Relaxed structures from a DFT study of interstitial O at the asymmetric 22° grain boundary (10 -9 -1 7)/(5 -11 6 7) in hcp Ru

They can include metastable forms and reference structures, such as a clean host or a free molecule. Learned potentials proposed many of the starting structures, and made any amorphous part.

The boundary with its guests taken out again (Ru270), relaxed in r2SCAN:
270
Lattice="8.3278 0 -0.005 3.4715 14.2352 0.0119 1.4433 -1.9994 31.2802" pbc="T T T"
Ru 4.681 6.59 0.105
Ru 4.902 9.229 0.149
Ru 2.497 8.154 0.325
Ru 2.722 10.798 0.386
Ru 8.652 9.708 0.542
Ru 8.856 12.342 0.572
Ru 6.449 11.281 0.784
Ru 6.651 13.903 0.83
Ru 0.972 1.233 1.042
Ru 4.24 12.847 1.047
Ru 6.913 0.148 1.216
Ru 7.129 2.787 1.26
Ru 4.727 1.708 1.465
Ru 4.9 4.344 1.459
Ru 2.488 3.287 1.695
Ru 2.72 5.932 1.748
Ru 8.645 4.856 1.928
Ru 8.853 7.508 1.958
Ru 6.439 6.407 2.09
Ru 6.674 9.027 2.146
Ru 4.268 7.975 2.383
Ru 4.478 10.62 2.451
Ru 10.39 9.555 2.643
Ru 10.613 12.197 2.703
Ru 8.219 11.055 2.782
Ru 8.444 13.719 2.845
Ru 2.717 1.058 3.101
Ru 6.016 12.667 3.079
Ru 0.332 -0.007 3.368
Ru 8.89 2.614 3.384
Ru 6.634 4.198 3.441
Ru 6.483 1.521 3.522
Ru 4.25 3.1 3.685
Ru 4.501 5.707 3.734
Ru 2.106 4.675 3.992
Ru 2.268 7.335 4.007
Ru 8.155 6.258 4.135
Ru 6.029 7.739 4.342
Ru 8.413 8.885 4.296
Ru 6.237 10.381 4.357
Ru 3.789 9.397 4.665
Ru 4.045 12.029 4.761
Ru 7.842 12.388 4.937
Ru 9.977 10.994 4.998
Ru 4.469 0.839 5.065
Ru 10.217 13.601 5.159
Ru 2.106 -0.183 5.367
Ru 2.288 2.392 5.39
Ru 8.348 4.076 5.456
Ru 6.066 2.936 5.592
Ru 4.01 7.103 5.896
Ru 3.867 4.385 5.956
Ru 8.285 1.384 6.108
Ru 6.216 5.501 6.097
Ru 9.675 6.343 6.22
Ru 10.167 8.91 6.432
Ru 5.68 9.031 6.489
Ru 5.964 11.708 6.561
Ru 7.806 8.043 6.886
Ru 3.52 10.834 7.018
Ru 7.966 13.452 7.083
Ru 1.59 4.069 7.287
Ru 4.089 13.366 7.35
Ru 5.094 1.706 7.434
Ru 8.264 10.808 7.533
Ru 2.584 0.92 7.829
Ru 7.244 3.38 7.806
Ru 3.33 5.827 7.915
Ru 3.85 8.449 8.135
Ru 10.132 12.567 8.143
Ru 7.898 5.844 8.185
Ru 7.349 0.895 8.619
Ru 3.534 3.297 8.555
Ru 5.828 10.184 8.636
Ru 9.762 7.563 8.663
Ru 5.53 5.044 8.875
Ru 6.435 12.689 8.944
Ru 10.394 10.098 9.056
Ru 9.365 2.57 9.244
Ru 6.081 7.611 9.282
Ru 4.972 0.098 9.467
Ru 4.035 11.799 9.576
Ru 9.997 5.131 9.702
Ru 8.033 9.288 9.768
Ru 5.674 2.608 9.882
Ru 1.237 0.095 9.985
Ru 3.684 6.822 10.179
Ru 8.636 11.806 10.193
Ru 7.625 4.276 10.336
Ru 3.238 1.749 10.577
Ru 4.293 9.335 10.55
Ru 8.247 6.819 10.696
Ru 10.618 13.494 10.701
Ru 3.896 4.283 10.961
Ru 6.259 11.031 11.021
Ru 7.816 1.778 11.183
Ru 10.219 8.497 11.206
Ru 3.443 -0.695 11.434
Ru 5.859 5.996 11.41
Ru 10.851 11.027 11.599
Ru 9.803 3.476 11.686
Ru 6.487 8.51 11.816
Ru 5.419 0.979 11.941
Ru 10.452 6.02 12.134
Ru 4.494 12.713 12.115
Ru 6.075 3.518 12.344
Ru 8.446 10.202 12.308
Ru 1.676 0.983 12.549
Ru 4.094 7.718 12.626
Ru 9.108 12.725 12.748
Ru 8.043 5.204 12.826
Ru 3.662 2.69 13.049
Ru 4.728 10.246 13.02
Ru 8.686 7.734 13.222
Ru 7.608 0.182 13.262
Ru 4.32 5.221 13.464
Ru 6.701 11.927 13.509
Ru 8.265 2.713 13.689
Ru 10.65 9.421 13.715
Ru 3.887 0.215 13.934
Ru 6.287 6.914 13.938
Ru 11.299 11.942 14.131
Ru 10.236 4.408 14.192
Ru 5.86 1.906 14.423
Ru 6.929 9.441 14.351
Ru 1.476 -0.605 14.635
Ru 10.878 6.944 14.607
Ru 6.51 4.435 14.838
Ru 8.897 11.132 14.847
Ru 2.135 1.924 15.056
Ru 4.522 8.63 15.093
Ru 6.078 -0.578 15.275
Ru 8.474 6.121 15.319
Ru 5.174 11.157 15.515
Ru 4.106 3.615 15.558
Ru 9.118 8.651 15.725
Ru 8.05 1.11 15.768
Ru 4.75 6.146 15.964
Ru 7.146 12.845 16.008
Ru 8.702 3.636 16.19
Ru 11.089 10.342 16.227
Ru 4.327 1.135 16.436
Ru 6.714 7.831 16.445
Ru 11.748 12.872 16.648
Ru 2.346 5.323 16.676
Ru 6.295 2.826 16.932
Ru 7.364 10.36 16.86
Ru 2.988 7.859 17.091
Ru 1.925 0.325 17.152
Ru 6.937 5.352 17.345
Ru 9.337 12.052 17.349
Ru 2.574 2.846 17.568
Ru 4.959 9.553 17.594
Ru 6.523 0.34 17.774
Ru 8.904 7.045 17.819
Ru 5.616 12.084 18.021
Ru 4.538 4.532 18.061
Ru 9.562 9.576 18.234
Ru 8.496 2.02 18.263
Ru 4.116 -0.459 18.535
Ru 5.181 7.063 18.457
Ru 9.13 4.548 18.657
Ru 11.548 11.284 18.734
Ru 7.149 8.749 18.939
Ru 4.778 2.064 18.975
Ru 2.772 6.246 19.149
Ru 8.729 -0.447 19.168
Ru 7.805 11.287 19.342
Ru 6.737 3.756 19.467
Ru 3.421 8.79 19.597
Ru 2.373 1.239 19.684
Ru 9.781 12.962 19.849
Ru 7.365 6.271 19.873
Ru 3.005 3.769 20.077
Ru 5.408 10.488 20.1
Ru 6.965 1.235 20.262
Ru 9.328 7.984 20.322
Ru 2.606 -1.228 20.582
Ru 4.977 5.447 20.587
Ru 8.931 2.932 20.733
Ru 9.986 10.518 20.706
Ru 5.599 7.991 20.947
Ru 4.588 0.461 21.09
Ru 9.539 5.444 21.104
Ru 11.987 12.171 21.298
Ru 7.55 9.658 21.401
Ru 5.191 2.979 21.515
Ru 3.227 7.135 21.581
Ru 9.189 0.468 21.707
Ru 8.252 12.168 21.816
Ru 7.143 4.655 22.001
Ru 3.859 9.696 22.039
Ru 2.83 2.168 22.227
Ru 6.789 -0.422 22.339
Ru 7.694 7.222 22.408
Ru 7.396 2.083 22.647
Ru 3.462 4.704 22.62
Ru 9.69 8.969 22.728
Ru 5.875 11.371 22.664
Ru 3.092 -0.3 23.14
Ru 9.374 3.818 23.148
Ru 5.326 6.422 23.098
Ru 9.894 6.44 23.368
Ru 5.98 8.886 23.477
Ru 10.64 11.347 23.454
Ru 4.96 1.459 23.75
Ru 8.13 10.561 23.849
Ru 9.135 -1.1 23.933
Ru 11.634 8.198 23.996
Ru 5.258 -1.185 24.2
Ru 9.704 1.433 24.265
Ru 5.418 4.223 24.397
Ru 7.26 0.559 24.722
Ru 7.544 3.235 24.794
Ru 3.057 3.356 24.851
Ru 3.548 5.923 25.063
Ru 7.008 6.766 25.186
Ru 4.939 10.883 25.175
Ru 9.357 7.881 25.327
Ru 9.214 5.163 25.387
Ru 7.158 9.33 25.691
Ru 4.876 8.19 25.827
Ru 10.936 9.874 25.893
Ru 11.118 12.449 25.916
Ru 3.007 -1.334 26.124
Ru 8.755 11.427 26.218
Ru 5.382 -0.122 26.346
Ru 3.247 1.273 26.285
Ru 9.179 0.237 26.522
Ru 9.435 2.869 26.618
Ru 6.987 1.886 26.926
Ru 7.195 4.528 26.941
Ru 4.811 3.382 26.987
Ru 5.069 6.009 27.148
Ru 10.956 4.932 27.276
Ru 11.118 7.591 27.291
Ru 8.723 6.56 27.549
Ru 8.974 9.167 27.598
Ru 6.59 8.068 27.842
Ru 6.741 10.746 27.761
Ru 4.334 9.653 27.899
Ru 12.892 12.273 27.915
Ru 7.208 -0.401 28.204
Ru 10.507 11.209 28.182
Ru 4.78 -1.452 28.438
Ru 5.005 1.211 28.501
Ru 2.611 0.07 28.58
Ru 2.834 2.712 28.64
Ru 8.746 1.646 28.832
Ru 8.956 4.291 28.9
Ru 6.55 3.239 29.137
Ru 6.785 5.86 29.193
Ru 4.371 4.758 29.325
Ru 4.579 7.41 29.355
Ru 10.504 6.335 29.535
Ru 10.736 8.98 29.588
Ru 8.324 7.923 29.824
Ru 8.497 10.559 29.818
Ru 6.095 9.479 30.023
Ru 6.311 12.118 30.067
Ru 8.984 -0.58 30.236
Ru 12.252 11.034 30.241
Ru 6.573 -1.636 30.453
Ru 6.775 0.985 30.499
Ru 4.368 -0.075 30.711
Ru 4.572 2.558 30.741
Ru 10.502 1.468 30.897
Ru 10.727 4.112 30.958
Ru 8.322 3.038 31.134
Ru 8.542 5.676 31.178
